Relaxed structures from a DFT study of these cases:
- the reaction Zr(OiPr)* + F* + iPrOH(g) → Zr(OiPr)2* + HF(g) at a top Zr atom (originally bonded to 6 F) on β-ZrF4(100)
- the reaction Zr(OiPr)2* + 2 F* → Zr vacancy + ZrF2(OiPr)2(g) at a top Zr atom (originally bonded to 6 F) on β-ZrF4(100)
- the reaction Zr* + 4 F* → Zr vacancy + ZrF4(g) at a top Zr atom (originally bonded to 6 F) on β-ZrF4(100)
- the reaction Zr* + 4 F* + 2 iPrOH(g) → Zr vacancy + ZrF2(OiPr)2(g) + 2 HF(g) at a top Zr atom (originally bonded to 6 F) on β-ZrF4(100)
- the etch reaction ZrF4(s) + 2 iPrOH(g) → ZrF2(OiPr)2(g) + 2 HF(g) of bulk ZrF4 (C2/c)
- a top Zr atom (originally bonded to 6 F) carrying 1 OiPr (the surface has 1 F fewer) on β-ZrF4(100)
- a top Zr atom (originally bonded to 6 F) carrying 2 OiPr (the surface has 2 F fewer) on β-ZrF4(100)

They can include metastable forms and reference structures, such as a clean host or a free molecule. Learned potentials proposed many of the starting structures, and made any amorphous part.

A slab (C6F126H14O2Zr32), relaxed in r2SCAN+rVV10 with the first 54 atoms held:
180
Lattice="12.5928 0 0 3.1541 12.1914 0 0 0 32.5" pbc="T T F"
F 8.293 0.229 6.013
F 3.203 1.425 6
F 3.574 6.325 6.014
F 11.076 7.521 6
F 10.513 4.226 6.604
F 6.764 6.041 6.618
F 5.794 10.322 6.604
F 14.638 12.137 6.618
F 1.495 4.386 6.896
F 9.369 10.482 6.896
F 5.878 0.895 7.079
F 13.751 6.991 7.079
F 4.005 3.724 7.285
F 11.879 9.819 7.285
Zr 4.113 1.719 7.613
Zr 2.83 5.574 7.57
Zr 11.987 7.815 7.613
Zr 10.704 11.67 7.57
F 10.845 2.102 8.087
F 6.126 8.197 8.088
F 8.74 5.354 8.188
F 4.021 11.45 8.188
F 11.486 5.972 8.32
F 6.767 12.068 8.32
F 4.787 5.819 8.4
F 12.66 11.915 8.4
Zr 11.532 0.152 8.48
Zr 10.416 4.125 8.471
Zr 6.812 6.248 8.48
Zr 5.697 10.221 8.471
F 7.436 0.999 9.049
F 2.662 2.151 9
F 2.717 7.094 9.049
F 10.536 8.247 9.001
F 0.376 1.393 9.327
F 5.309 2.244 9.284
F 8.855 3.015 9.265
F 12.305 3.808 9.312
F 6.688 4.335 9.289
F 8.249 7.488 9.327
F 13.182 8.34 9.285
F 4.135 9.111 9.265
F 7.586 9.904 9.312
F 14.561 10.431 9.289
F 2.225 4.56 9.396
F 10.1 10.656 9.396
F 10.72 0.757 10.428
Zr 7.088 2.545 10.386
Zr 1.327 2.974 10.4
F 10.132 5.055 10.414
F 6.001 6.853 10.428
Zr 2.369 8.641 10.386
Zr 9.201 9.069 10.4
F 5.413 11.15 10.414
F 1.827 1.19 11.449
F 9.709 7.29 11.449
F 6.213 0.958 11.455
F 8.641 1.646 11.493
F 3.103 3.331 11.471
F 5.62 3.479 11.543
F 8.024 4.058 11.468
F 14.098 7.062 11.477
F 3.924 7.742 11.486
F 10.975 9.441 11.473
F 13.488 9.585 11.528
F 3.303 10.154 11.471
F 8.68 10.738 11.548
F 12.281 2.454 11.558
F 13.394 4.635 11.561
F 7.563 8.553 11.557
Zr 9.385 5.392 12.337
Zr 4.664 11.485 12.347
F 12.211 0.098 12.394
Zr 10.611 1.468 12.37
F 10.294 3.489 12.37
F 7.496 6.198 12.383
Zr 5.883 7.563 12.37
F 5.572 9.583 12.368
F 5.096 5.687 12.752
F 11.392 5.688 12.765
F 6.672 11.782 12.766
F 12.967 11.785 12.756
F 2.697 5.185 13.09
Zr 12.183 9.906 13.147
F 10.568 11.274 13.137
F 4.612 1.791 13.166
Zr 4.291 3.816 13.152
Zr 13.399 5.982 13.192
F 12.504 7.886 13.164
Zr 8.682 12.082 13.167
F 1.513 0.65 13.967
F 6.893 1.246 14.009
F 9.298 1.802 13.982
F 2.633 2.837 13.998
F 6.238 3.655 14.039
F 8.668 4.328 14.036
F 9.386 6.735 13.964
F 4.555 7.89 13.979
F 10.516 8.91 13.968
F 14.151 9.717 14.01
F 8.36 10.166 14.048
F 11.814 1.92 14.075
F 13.092 4.088 14.098
F 2.16 7.281 14.107
F 7.083 8.017 14.06
F 3.968 10.426 14.052
F 4.819 0.201 15.112
Zr 7.812 2.749 15.11
F 4.145 4.588 15.078
F 12.62 6.307 15.127
Zr 8.87 8.402 15.11
F 12.075 10.625 15.076
Zr 0.991 2.288 15.155
Zr 3.1 8.852 15.155
F 7.984 6.813 16.136
F 12.77 0.72 16.204
F 8.223 0.969 16.214
F 2.653 1.459 16.197
F 6.055 2.268 16.221
F 9.589 3.092 16.201
F 10.469 7.562 16.223
F 13.888 8.37 16.242
F 4.928 9.16 16.194
F 9.83 9.997 16.164
F 1.933 3.86 16.25
F 3.498 7.093 16.3
F 7.445 4.291 16.442
F 7.565 9.227 16.523
F 2.764 10.354 16.477
F 12.226 3.124 16.552
Zr 4.524 1.161 17.038
Zr 3.37 5.142 17.036
Zr 11.267 11.237 17.019
F 5.393 5.565 17.098
Zr 12.361 7.257 17.051
F 13.262 11.636 17.106
F 6.636 11.512 17.245
F 11.31 5.415 17.286
F 14.041 6.023 17.327
F 9.343 12.127 17.317
F 4.091 3.193 17.42
F 11.909 9.277 17.455
Zr 10.744 3.547 17.903
Zr 7.339 5.803 17.937
Zr 6.093 9.653 17.887
Zr 15.209 11.911 18.06
F 10.741 1.567 18.243
F 6.166 7.647 18.218
F 8.974 4.384 18.412
F 4.363 10.475 18.414
F 8.66 6.984 18.661
O 0.703 0.955 18.87
F 4.494 1.094 18.922
F 3.434 5.354 18.905
F 12.354 7.196 18.936
F 11.282 11.474 18.888
H 1.286 3.467 19.375
F 6.574 5.047 19.489
F 6.948 9.915 19.548
H 2.799 2.555 19.602
F 11.477 3.83 19.618
O 14.55 11.019 19.58
H 2.178 8.379 19.8
C 1.812 2.759 20.016
C 1.021 1.474 20.169
H 12.464 9.435 20.265
H 2.733 0.197 20.472
H 3.628 9.14 20.5
C 2.563 8.957 20.644
H 12.663 1.696 20.671
C 14.387 10.26 20.778
C 1.783 0.424 20.958
H 1.949 3.239 20.986
H 4.357 11.694 21.041
C 12.915 10.038 21.053
H 12.382 10.986 21.112
H 2.438 8.355 21.545
H 14.823 10.861 21.586
H 1.994 0.788 21.965
H 12.798 9.509 22

A slab (C6F126H14O2Zr32), relaxed in r2SCAN+rVV10 with the first 54 atoms held:
180
Lattice="12.5928 0 0 3.1541 12.1914 0 0 0 32.5" pbc="T T F"
F 8.293 0.229 6.013
F 3.203 1.425 6
F 3.574 6.325 6.014
F 11.076 7.521 6
F 10.513 4.226 6.604
F 6.764 6.041 6.618
F 5.794 10.322 6.604
F 14.638 12.137 6.618
F 1.495 4.386 6.896
F 9.369 10.482 6.896
F 5.878 0.895 7.079
F 13.751 6.991 7.079
F 4.005 3.724 7.285
F 11.879 9.819 7.285
Zr 4.113 1.719 7.613
Zr 2.83 5.574 7.57
Zr 11.987 7.815 7.613
Zr 10.704 11.67 7.57
F 10.845 2.102 8.087
F 6.126 8.197 8.088
F 8.74 5.354 8.188
F 4.021 11.45 8.188
F 11.486 5.972 8.32
F 6.767 12.068 8.32
F 4.787 5.819 8.4
F 12.66 11.915 8.4
Zr 11.532 0.152 8.48
Zr 10.416 4.125 8.471
Zr 6.812 6.248 8.48
Zr 5.697 10.221 8.471
F 7.436 0.999 9.049
F 2.662 2.151 9
F 2.717 7.094 9.049
F 10.536 8.247 9.001
F 0.376 1.393 9.327
F 5.309 2.244 9.284
F 8.855 3.015 9.265
F 12.305 3.808 9.312
F 6.688 4.335 9.289
F 8.249 7.488 9.327
F 13.182 8.34 9.285
F 4.135 9.111 9.265
F 7.586 9.904 9.312
F 14.561 10.431 9.289
F 2.225 4.56 9.396
F 10.1 10.656 9.396
F 10.72 0.757 10.428
Zr 7.088 2.545 10.386
Zr 1.327 2.974 10.4
F 10.132 5.055 10.414
F 6.001 6.853 10.428
Zr 2.369 8.641 10.386
Zr 9.201 9.069 10.4
F 5.413 11.15 10.414
F 6.202 0.949 11.429
F 1.831 1.19 11.447
F 14.087 7.052 11.444
F 9.709 7.29 11.445
F 8.637 1.644 11.492
F 3.091 3.334 11.499
F 8.027 4.057 11.46
F 13.389 4.646 11.535
F 3.922 7.738 11.488
F 10.957 9.444 11.512
F 3.309 10.146 11.463
F 8.679 10.741 11.54
F 12.281 2.462 11.561
F 5.623 3.471 11.56
F 7.562 8.557 11.565
F 13.491 9.577 11.55
Zr 9.382 5.394 12.341
Zr 4.663 11.482 12.346
F 12.213 0.094 12.358
Zr 10.61 1.465 12.365
F 10.289 3.489 12.383
F 7.494 6.197 12.367
Zr 5.882 7.562 12.372
F 5.571 9.583 12.387
F 5.091 5.687 12.751
F 11.387 5.683 12.772
F 6.673 11.774 12.778
F 12.961 11.785 12.755
F 2.693 5.177 13.113
F 12.483 7.882 13.148
Zr 8.688 12.087 13.149
F 4.602 1.785 13.162
Zr 4.299 3.819 13.176
Zr 13.403 5.985 13.156
Zr 12.183 9.912 13.18
F 10.565 11.269 13.168
F 6.917 1.293 13.915
F 1.519 0.659 13.957
F 9.316 1.802 13.985
F 13.097 4.042 14.032
F 8.617 4.342 14.018
F 9.381 6.767 13.959
F 2.179 7.337 13.996
F 4.567 7.892 13.984
F 8.369 10.128 14.02
F 3.904 10.435 14.029
F 11.816 1.852 14.067
F 2.678 2.849 14.072
F 6.209 3.668 14.076
F 7.079 7.961 14.084
F 10.565 8.935 14.083
F 14.105 9.74 14.053
F 4.913 0.168 15.102
Zr 0.975 2.293 15.137
Zr 7.819 2.728 15.108
F 4.15 4.648 15.11
F 12.706 6.272 15.09
Zr 8.847 8.416 15.13
Zr 3.085 8.832 15.146
F 12.079 10.706 15.127
F 9.558 3.204 16.142
F 4.87 9.267 16.132
F 0.261 0.67 16.237
F 8.206 0.934 16.16
F 2.645 1.457 16.224
F 6.056 2.192 16.183
F 8.079 6.764 16.212
F 3.484 7.053 16.238
F 13.893 8.282 16.199
F 9.765 10.023 16.249
F 1.865 3.886 16.272
F 10.448 7.562 16.256
F 12.126 3.022 16.421
F 7.315 4.232 16.486
F 7.453 9.139 16.475
F 15.218 10.322 16.517
Zr 4.52 1.109 17.044
Zr 3.327 5.134 17.046
Zr 12.334 7.182 17.029
F 11.446 5.314 17.114
Zr 11.252 11.237 17.053
F 5.366 5.719 17.225
F 6.799 11.441 17.155
F 13.275 11.905 17.206
F 4.122 3.21 17.329
F 14.062 6.049 17.444
F 11.973 9.286 17.359
F 9.406 12.173 17.474
Zr 7.298 5.733 17.886
Zr 5.994 9.608 17.944
Zr 10.716 3.456 17.958
Zr 15.191 11.871 17.972
F 9.171 5.086 18.189
F 4.548 11.175 18.16
F 6.978 7.652 18.441
H 1.782 2.507 18.468
O 11.847 1.67 18.639
F 9.216 2.435 18.576
F 4.53 8.579 18.641
F 4.281 1.145 18.914
F 3.413 5.175 18.927
F 12.079 7.152 18.894
F 11.38 11.279 18.933
C 1.348 2.667 19.455
H 0.969 3.686 19.529
F 6.775 4.959 19.522
O 14.701 10.986 19.543
F 11.319 4.258 19.571
F 6.83 10.138 19.556
H 0.735 0.657 19.685
C 12.843 1.657 19.719
H 14.479 8.358 19.887
H 12.89 9.148 20.027
H 2.149 2.546 20.184
C 13.846 8.986 20.519
C 14.531 10.306 20.789
H 3.939 9.516 20.858
C 12.173 1.777 21.07
H 11.37 1.046 21.162
H 11.764 2.775 21.206
H 13.877 10.944 21.394
H 13.665 8.453 21.454
C 3.291 10.156 21.457
H 3.776 11.125 21.593
H 12.907 1.591 21.855
H 3.168 9.699 22.44

A molecule (C6F2H14O2Zr), relaxed in r2SCAN+rVV10:
25
C6F2H14O2Zr
Zr -1.129 -0.435 -1.848
F -1.716 -2.089 -2.639
F -1.626 1.051 -2.965
O -1.954 -0.232 -0.135
C -2.341 -0.049 1.213
C -2.142 1.405 1.601
C -1.556 -0.999 2.099
H -3.408 -0.296 1.274
H -2.692 2.061 0.926
H -1.082 1.664 1.55
H -2.491 1.582 2.619
H -0.491 -0.763 2.047
H -1.701 -2.031 1.778
H -1.879 -0.911 3.138
O 0.776 -0.472 -1.672
C 2.14 -0.423 -1.303
C 2.26 -0.502 0.208
C 2.768 0.837 -1.87
H 2.625 -1.301 -1.75
H 1.788 -1.411 0.584
H 1.771 0.36 0.666
H 3.308 -0.506 0.511
H 2.299 1.72 -1.432
H 2.637 0.877 -2.952
H 3.836 0.866 -1.648
